Relaxed structures from a DFT study of the reaction SiMe3(NMe2) → SiMe3* + NMe2* (dissociative adsorption) on bare MgO(100)

They can include metastable forms and reference structures, such as a clean host or a free molecule. Learned potentials proposed many of the starting structures, and made any amorphous part.

A slab (C5H15Mg48NO48Si), relaxed in r2SCAN+rVV10 with the first 32 atoms held:
118
Lattice="11.8655 0 0 0 11.8655 0 0 0 25" pbc="T T F"
O 1.464 1.476 6
O 4.431 1.476 6
O 7.397 1.476 6
O 10.364 1.476 6
Mg 2.948 2.96 6.04
Mg 5.915 2.96 6.04
Mg 8.881 2.96 6.04
Mg 11.847 2.96 6.04
O 1.464 4.442 6
O 4.431 4.442 6
O 7.397 4.442 6
O 10.364 4.442 6
Mg 2.948 5.926 6.04
Mg 5.915 5.926 6.04
Mg 8.881 5.926 6.04
Mg 11.847 5.926 6.04
O 1.464 7.408 6
O 4.431 7.408 6
O 7.397 7.408 6
O 10.364 7.408 6
Mg 2.948 8.892 6.04
Mg 5.915 8.892 6.04
Mg 8.881 8.892 6.04
Mg 11.847 8.892 6.04
O 1.464 10.375 6
O 4.431 10.375 6
O 7.397 10.375 6
O 10.364 10.375 6
Mg 2.948 11.859 6.04
Mg 5.915 11.859 6.04
Mg 8.881 11.859 6.04
Mg 11.847 11.859 6.04
Mg 1.467 1.476 8.118
Mg 4.44 1.487 8.132
Mg 7.389 1.485 8.129
Mg 10.363 1.476 8.117
O 2.945 2.959 8.122
O 5.915 2.958 8.136
O 8.885 2.961 8.119
O 11.847 2.959 8.12
Mg 1.466 4.442 8.117
Mg 4.443 4.43 8.134
Mg 7.387 4.433 8.132
Mg 10.363 4.444 8.116
O 2.947 5.926 8.117
O 5.914 5.928 8.122
O 8.882 5.927 8.119
O 11.847 5.927 8.119
Mg 1.464 7.41 8.116
Mg 4.431 7.408 8.117
Mg 7.397 7.407 8.118
Mg 10.363 7.41 8.117
O 2.946 8.892 8.119
O 5.914 8.892 8.12
O 8.881 8.892 8.12
O 11.847 8.892 8.12
Mg 1.464 10.376 8.117
Mg 4.43 10.376 8.116
Mg 7.398 10.376 8.117
Mg 10.364 10.375 8.118
O 2.946 11.857 8.118
O 5.913 11.854 8.119
O 8.883 11.856 8.116
O 11.847 11.858 8.12
O 1.462 1.475 10.244
O 4.417 1.463 10.243
O 7.415 1.459 10.228
O 10.366 1.477 10.243
Mg 2.949 2.959 10.199
Mg 8.884 2.962 10.184
Mg 11.848 2.959 10.198
O 1.462 4.447 10.239
O 10.367 4.444 10.242
O 4.423 4.451 10.249
O 7.411 4.456 10.244
Mg 2.945 5.929 10.179
Mg 5.912 5.925 10.199
Mg 8.882 5.928 10.19
Mg 11.846 5.925 10.196
O 1.464 7.409 10.241
O 4.426 7.412 10.239
O 7.397 7.412 10.243
O 10.364 7.41 10.242
Mg 2.948 8.893 10.196
Mg 5.914 8.892 10.198
Mg 8.879 8.892 10.199
Mg 11.846 8.893 10.198
O 1.464 10.375 10.242
O 4.43 10.373 10.243
O 7.397 10.373 10.244
O 10.364 10.375 10.241
Mg 2.945 11.856 10.189
Mg 5.911 11.855 10.185
Mg 8.883 11.856 10.187
Mg 11.847 11.86 10.198
Mg 5.923 2.95 10.361
H 2.783 4.143 12.527
H 6.562 0.702 12.58
H 8.158 2.291 12.579
H 6.437 5.647 12.648
H 4.733 6.12 12.594
H 3.181 2.43 12.72
H 4.841 1.054 12.816
N 6.122 2.74 12.805
H 7.815 4.012 12.831
C 5.848 1.33 13.124
C 7.533 3.004 13.129
C 3.245 3.414 13.197
C 5.492 5.617 13.199
Si 5.012 3.858 13.634
H 2.625 3.361 14.095
H 5.642 6.217 14.1
H 5.975 1.112 14.194
H 7.748 2.866 14.198
C 5.203 3.653 15.49
H 4.936 2.65 15.83
H 6.217 3.867 15.834
H 4.536 4.355 15.999

A slab (C5H15Mg48NO48Si), relaxed in r2SCAN+rVV10 with the first 32 atoms held:
118
Lattice="11.8655 0 0 0 11.8655 0 0 0 25" pbc="T T F"
O 1.464 1.476 6
O 4.431 1.476 6
O 7.397 1.476 6
O 10.364 1.476 6
Mg 2.948 2.96 6.04
Mg 5.915 2.96 6.04
Mg 8.881 2.96 6.04
Mg 11.847 2.96 6.04
O 1.464 4.442 6
O 4.431 4.442 6
O 7.397 4.442 6
O 10.364 4.442 6
Mg 2.948 5.926 6.04
Mg 5.915 5.926 6.04
Mg 8.881 5.926 6.04
Mg 11.847 5.926 6.04
O 1.464 7.408 6
O 4.431 7.408 6
O 7.397 7.408 6
O 10.364 7.408 6
Mg 2.948 8.892 6.04
Mg 5.915 8.892 6.04
Mg 8.881 8.892 6.04
Mg 11.847 8.892 6.04
O 1.464 10.375 6
O 4.431 10.375 6
O 7.397 10.375 6
O 10.364 10.375 6
Mg 2.948 11.859 6.04
Mg 5.915 11.859 6.04
Mg 8.881 11.859 6.04
Mg 11.847 11.859 6.04
Mg 1.466 1.475 8.116
Mg 4.441 1.486 8.13
Mg 7.387 1.487 8.131
Mg 10.363 1.475 8.117
O 2.944 2.96 8.119
O 5.914 2.959 8.135
O 8.883 2.96 8.118
O 11.847 2.959 8.119
Mg 1.465 4.443 8.116
Mg 4.442 4.433 8.132
Mg 7.385 4.432 8.132
Mg 10.363 4.443 8.115
O 2.946 5.927 8.117
O 5.914 5.928 8.123
O 8.881 5.925 8.119
O 11.847 5.927 8.119
Mg 1.465 7.41 8.117
Mg 4.431 7.408 8.118
Mg 7.398 7.407 8.119
Mg 10.364 7.409 8.118
O 2.947 8.892 8.12
O 5.915 8.892 8.12
O 8.882 8.892 8.12
O 11.847 8.892 8.121
Mg 1.465 10.375 8.117
Mg 4.431 10.376 8.116
Mg 7.399 10.376 8.117
Mg 10.364 10.376 8.119
O 2.946 11.856 8.117
O 5.916 11.855 8.119
O 8.882 11.858 8.12
O 11.847 11.858 8.12
O 1.464 1.476 10.244
O 4.418 1.459 10.231
O 7.411 1.468 10.245
O 10.367 1.477 10.241
Mg 2.944 2.962 10.185
Mg 8.881 2.96 10.179
Mg 11.846 2.959 10.198
O 1.461 4.443 10.242
O 10.367 4.443 10.237
O 4.415 4.456 10.242
Mg 2.944 5.929 10.187
Mg 5.911 5.925 10.2
Mg 8.885 5.923 10.188
Mg 11.847 5.924 10.196
O 1.464 7.409 10.241
O 4.429 7.412 10.24
O 7.402 7.411 10.241
O 10.365 7.409 10.243
Mg 2.949 8.892 10.197
Mg 5.915 8.892 10.198
Mg 8.881 8.892 10.197
Mg 11.848 8.893 10.198
O 1.465 10.375 10.241
O 4.432 10.373 10.243
O 7.399 10.373 10.243
O 10.365 10.375 10.243
Mg 2.947 11.856 10.188
Mg 5.917 11.857 10.185
Mg 8.883 11.858 10.194
Mg 11.848 11.859 10.198
O 7.407 4.449 10.251
Mg 5.907 2.957 10.368
H 6.911 6.117 12.446
H 3.677 2.177 12.51
H 5.419 0.718 12.638
H 8.653 3.14 12.639
H 5.185 5.742 12.644
H 3.859 3.915 12.831
H 7.093 1.245 12.886
N 5.652 2.792 12.851
C 4.21 2.921 13.111
C 6.162 5.722 13.137
C 6.06 1.419 13.185
C 8.406 3.594 13.599
Si 6.59 4.007 13.749
H 9.018 4.494 13.697
H 6.103 6.423 13.974
H 3.957 2.735 14.165
H 5.943 1.192 14.255
H 8.719 2.895 14.378
C 6.137 3.933 15.568
H 5.12 4.282 15.757
H 6.232 2.928 15.985
H 6.811 4.582 16.135

A slab (C5H15Mg48NO48Si), relaxed in r2SCAN+rVV10 with the first 32 atoms held:
118
Lattice="11.8655 0 0 0 11.8655 0 0 0 25" pbc="T T F"
O 1.464 1.476 6
O 4.431 1.476 6
O 7.397 1.476 6
O 10.364 1.476 6
Mg 2.948 2.96 6.04
Mg 5.915 2.96 6.04
Mg 8.881 2.96 6.04
Mg 11.847 2.96 6.04
O 1.464 4.442 6
O 4.431 4.442 6
O 7.397 4.442 6
O 10.364 4.442 6
Mg 2.948 5.926 6.04
Mg 5.915 5.926 6.04
Mg 8.881 5.926 6.04
Mg 11.847 5.926 6.04
O 1.464 7.408 6
O 4.431 7.408 6
O 7.397 7.408 6
O 10.364 7.408 6
Mg 2.948 8.892 6.04
Mg 5.915 8.892 6.04
Mg 8.881 8.892 6.04
Mg 11.847 8.892 6.04
O 1.464 10.375 6
O 4.431 10.375 6
O 7.397 10.375 6
O 10.364 10.375 6
Mg 2.948 11.859 6.04
Mg 5.915 11.859 6.04
Mg 8.881 11.859 6.04
Mg 11.847 11.859 6.04
Mg 1.465 1.476 8.116
Mg 4.441 1.486 8.129
Mg 7.388 1.487 8.132
Mg 10.362 1.477 8.118
O 2.944 2.961 8.119
O 5.914 2.959 8.136
O 8.884 2.959 8.123
O 11.847 2.96 8.121
Mg 1.465 4.444 8.116
Mg 4.442 4.433 8.131
Mg 7.386 4.43 8.134
Mg 10.363 4.442 8.117
O 2.946 5.927 8.119
O 5.914 5.929 8.121
O 8.881 5.926 8.117
O 11.847 5.927 8.119
Mg 1.465 7.409 8.118
Mg 4.431 7.408 8.117
Mg 7.396 7.407 8.117
Mg 10.364 7.409 8.116
O 2.948 8.892 8.12
O 5.914 8.892 8.12
O 8.881 8.892 8.119
O 11.847 8.892 8.12
Mg 1.465 10.375 8.117
Mg 4.431 10.376 8.117
Mg 7.398 10.375 8.116
Mg 10.364 10.375 8.117
O 2.946 11.856 8.117
O 5.916 11.854 8.119
O 8.882 11.856 8.118
O 11.847 11.858 8.12
O 1.463 1.477 10.243
O 4.414 1.462 10.23
O 7.412 1.461 10.244
O 10.367 1.475 10.242
Mg 2.946 2.962 10.184
Mg 8.88 2.958 10.2
Mg 11.847 2.959 10.198
O 1.463 4.444 10.243
O 10.367 4.447 10.241
O 4.42 4.457 10.241
O 7.407 4.452 10.247
Mg 2.946 5.929 10.19
Mg 5.908 5.924 10.192
Mg 8.883 5.928 10.18
Mg 11.848 5.926 10.196
O 1.464 7.41 10.242
O 4.43 7.412 10.243
O 7.399 7.409 10.24
O 10.364 7.41 10.241
Mg 2.949 8.893 10.198
Mg 5.914 8.891 10.199
Mg 8.88 8.891 10.197
Mg 11.847 8.893 10.198
O 1.464 10.375 10.241
O 4.431 10.374 10.244
O 7.398 10.371 10.243
O 10.365 10.374 10.242
Mg 2.946 11.857 10.188
Mg 5.917 11.855 10.185
Mg 8.883 11.855 10.188
Mg 11.847 11.86 10.198
Mg 5.911 2.954 10.364
H 5.191 0.754 12.539
H 9.107 4.019 12.529
H 7.034 5.941 12.452
H 3.675 2.413 12.607
H 8.666 2.311 12.694
H 6.922 1.008 12.839
N 5.732 2.76 12.815
H 4.111 4.119 12.803
C 5.92 1.331 13.118
C 4.338 3.107 13.135
C 8.644 3.284 13.194
H 5.503 5.825 13.338
C 6.568 5.587 13.375
Si 6.906 3.777 13.688
H 9.289 3.197 14.072
H 5.748 1.104 14.179
H 4.116 3.01 14.207
H 6.996 6.178 14.19
C 6.72 3.479 15.532
H 6.93 2.444 15.811
H 5.724 3.731 15.901
H 7.433 4.108 16.072

A slab (C5H15Mg48NO48Si), relaxed in r2SCAN+rVV10 with the first 32 atoms held:
118
Lattice="11.8655 0 0 0 11.8655 0 0 0 25" pbc="T T F"
O 1.464 1.476 6
O 4.431 1.476 6
O 7.397 1.476 6
O 10.364 1.476 6
Mg 2.948 2.96 6.04
Mg 5.915 2.96 6.04
Mg 8.881 2.96 6.04
Mg 11.847 2.96 6.04
O 1.464 4.442 6
O 4.431 4.442 6
O 7.397 4.442 6
O 10.364 4.442 6
Mg 2.948 5.926 6.04
Mg 5.915 5.926 6.04
Mg 8.881 5.926 6.04
Mg 11.847 5.926 6.04
O 1.464 7.408 6
O 4.431 7.408 6
O 7.397 7.408 6
O 10.364 7.408 6
Mg 2.948 8.892 6.04
Mg 5.915 8.892 6.04
Mg 8.881 8.892 6.04
Mg 11.847 8.892 6.04
O 1.464 10.375 6
O 4.431 10.375 6
O 7.397 10.375 6
O 10.364 10.375 6
Mg 2.948 11.859 6.04
Mg 5.915 11.859 6.04
Mg 8.881 11.859 6.04
Mg 11.847 11.859 6.04
Mg 7.385 4.429 8.03
Mg 1.471 1.472 8.119
Mg 4.436 1.481 8.127
Mg 10.368 1.469 8.119
O 2.944 2.963 8.117
O 5.942 2.987 8.147
O 11.84 2.959 8.117
Mg 1.474 4.437 8.116
Mg 10.366 4.441 8.135
O 2.953 5.928 8.116
O 11.844 5.926 8.116
Mg 1.469 7.412 8.115
Mg 4.424 7.413 8.119
Mg 7.396 7.411 8.135
Mg 10.374 7.419 8.115
O 2.946 8.889 8.114
O 5.914 8.885 8.116
O 8.881 8.889 8.116
O 11.849 8.894 8.112
Mg 1.466 10.377 8.112
Mg 4.427 10.381 8.119
Mg 7.392 10.384 8.116
Mg 10.367 10.38 8.115
O 2.936 11.846 8.102
O 5.918 11.854 8.117
O 8.883 11.863 8.116
O 11.843 11.857 8.115
Mg 7.375 1.489 8.155
O 8.86 2.991 8.16
Mg 4.445 4.42 8.155
O 5.946 5.905 8.16
O 8.856 5.901 8.162
O 4.378 1.423 10.15
O 1.45 1.472 10.227
O 7.421 1.482 10.226
O 10.378 1.464 10.237
Mg 2.944 2.94 10.227
Mg 8.942 2.889 10.241
Mg 0 2.954 10.198
O 1.465 4.442 10.234
O 10.364 4.439 10.235
O 4.438 4.467 10.224
Mg 0.006 5.927 10.189
Mg 2.939 5.922 10.194
Mg 5.843 5.988 10.242
Mg 8.966 6.01 10.247
O 1.467 7.407 10.232
O 4.419 7.424 10.236
O 7.394 7.408 10.235
O 10.388 7.434 10.213
Mg 2.945 8.897 10.2
Mg 5.909 8.911 10.198
Mg 8.882 8.916 10.189
Mg 11.855 8.9 10.194
O 1.461 10.371 10.232
O 4.427 10.361 10.227
O 7.398 10.375 10.233
O 10.362 10.377 10.233
Mg 8.877 11.849 10.194
Mg 2.942 11.852 10.194
Mg 5.895 11.854 10.226
Mg 11.852 11.856 10.2
Mg 5.797 2.841 10.522
O 7.469 4.511 10.785
Si 7.634 4.679 12.464
H 9.983 5.753 12.548
H 8.727 7.023 12.536
H 8.293 2.266 12.613
N 5.56 2.613 12.57
H 5.22 5.339 12.609
H 5.107 0.529 12.682
H 6.84 0.943 12.699
H 3.473 2.168 12.673
H 3.894 3.899 12.696
C 8.96 5.999 12.841
C 5.857 1.287 13.035
C 4.234 2.915 13.031
C 8.456 3.171 13.201
C 6.127 5.513 13.19
H 9.531 3.333 13.323
H 6.29 6.591 13.293
H 8.962 6.012 13.938
H 5.84 1.186 14.138
H 4.128 2.896 14.133
H 8.027 2.953 14.182
H 5.913 5.103 14.18

A slab (C5H15Mg48NO48Si), relaxed in r2SCAN+rVV10 with the first 32 atoms held:
118
Lattice="11.8655 0 0 0 11.8655 0 0 0 25" pbc="T T F"
O 1.464 1.476 6
O 4.431 1.476 6
O 7.397 1.476 6
O 10.364 1.476 6
Mg 2.948 2.96 6.04
Mg 5.915 2.96 6.04
Mg 8.881 2.96 6.04
Mg 11.847 2.96 6.04
O 1.464 4.442 6
O 4.431 4.442 6
O 7.397 4.442 6
O 10.364 4.442 6
Mg 2.948 5.926 6.04
Mg 5.915 5.926 6.04
Mg 8.881 5.926 6.04
Mg 11.847 5.926 6.04
O 1.464 7.408 6
O 4.431 7.408 6
O 7.397 7.408 6
O 10.364 7.408 6
Mg 2.948 8.892 6.04
Mg 5.915 8.892 6.04
Mg 8.881 8.892 6.04
Mg 11.847 8.892 6.04
O 1.464 10.375 6
O 4.431 10.375 6
O 7.397 10.375 6
O 10.364 10.375 6
Mg 2.948 11.859 6.04
Mg 5.915 11.859 6.04
Mg 8.881 11.859 6.04
Mg 11.847 11.859 6.04
Mg 7.369 4.426 8.012
O 8.875 0.009 8.134
Mg 1.486 1.484 8.137
Mg 4.428 1.495 8.121
Mg 10.367 1.469 8.125
O 2.945 2.959 8.123
O 5.939 2.987 8.119
O 11.835 2.956 8.125
Mg 1.492 4.421 8.136
Mg 10.372 4.438 8.135
O 2.952 5.931 8.116
O 5.959 5.916 8.149
O 11.843 5.925 8.123
Mg 1.471 7.406 8.116
Mg 4.424 7.41 8.114
Mg 7.4 7.414 8.127
Mg 10.381 7.419 8.115
O 2.947 8.887 8.111
O 5.92 8.886 8.115
O 8.886 8.889 8.118
O 11.846 8.892 8.115
Mg 1.465 10.377 8.111
Mg 4.425 10.38 8.111
Mg 7.397 10.384 8.108
Mg 10.367 10.383 8.121
O 2.932 11.839 8.099
O 5.931 11.847 8.104
O 11.839 11.858 8.122
Mg 7.355 1.504 8.167
O 8.846 2.991 8.174
Mg 4.438 4.407 8.159
O 8.857 5.898 8.16
O 4.417 1.357 10.108
O 1.443 1.457 10.249
Mg 8.92 2.898 10.24
Mg 0.004 2.953 10.202
O 10.352 4.438 10.233
O 4.487 4.52 10.186
Mg 0.017 5.923 10.2
Mg 2.95 5.915 10.192
Mg 5.852 6.009 10.222
Mg 8.974 6.003 10.216
O 1.471 7.407 10.234
O 4.426 7.436 10.231
O 7.415 7.407 10.236
O 10.389 7.429 10.236
Mg 2.948 8.892 10.195
Mg 5.907 8.912 10.189
Mg 8.885 8.918 10.19
Mg 11.862 8.898 10.197
O 1.462 10.365 10.231
O 4.431 10.351 10.226
O 7.398 10.378 10.234
O 10.361 10.377 10.242
Mg 2.942 11.842 10.183
Mg 5.898 11.839 10.172
Mg 8.87 11.855 10.214
Mg 11.853 11.854 10.207
O 7.371 1.516 10.309
O 10.359 1.469 10.254
O 1.462 4.445 10.256
Mg 2.952 2.919 10.451
Mg 5.622 2.847 10.64
O 7.486 4.541 10.895
N 4.06 2.813 12.332
H 4.243 0.719 12.494
Si 7.575 4.796 12.551
H 9.525 6.442 12.562
H 3.647 4.842 12.685
H 5.327 5.967 12.658
H 6.695 7.085 12.833
H 10.064 4.791 12.884
C 9.247 5.496 13.043
C 3.952 1.586 13.099
H 8.062 2.423 13.129
C 6.327 6.087 13.08
C 3.694 3.89 13.225
H 6.335 2.783 13.277
C 7.341 3.182 13.447
H 2.927 1.4 13.473
H 2.701 3.734 13.689
H 4.598 1.576 13.999
H 4.397 4.03 14.071
H 9.19 5.715 14.114
H 6.195 6.033 14.164
H 7.468 3.329 14.523
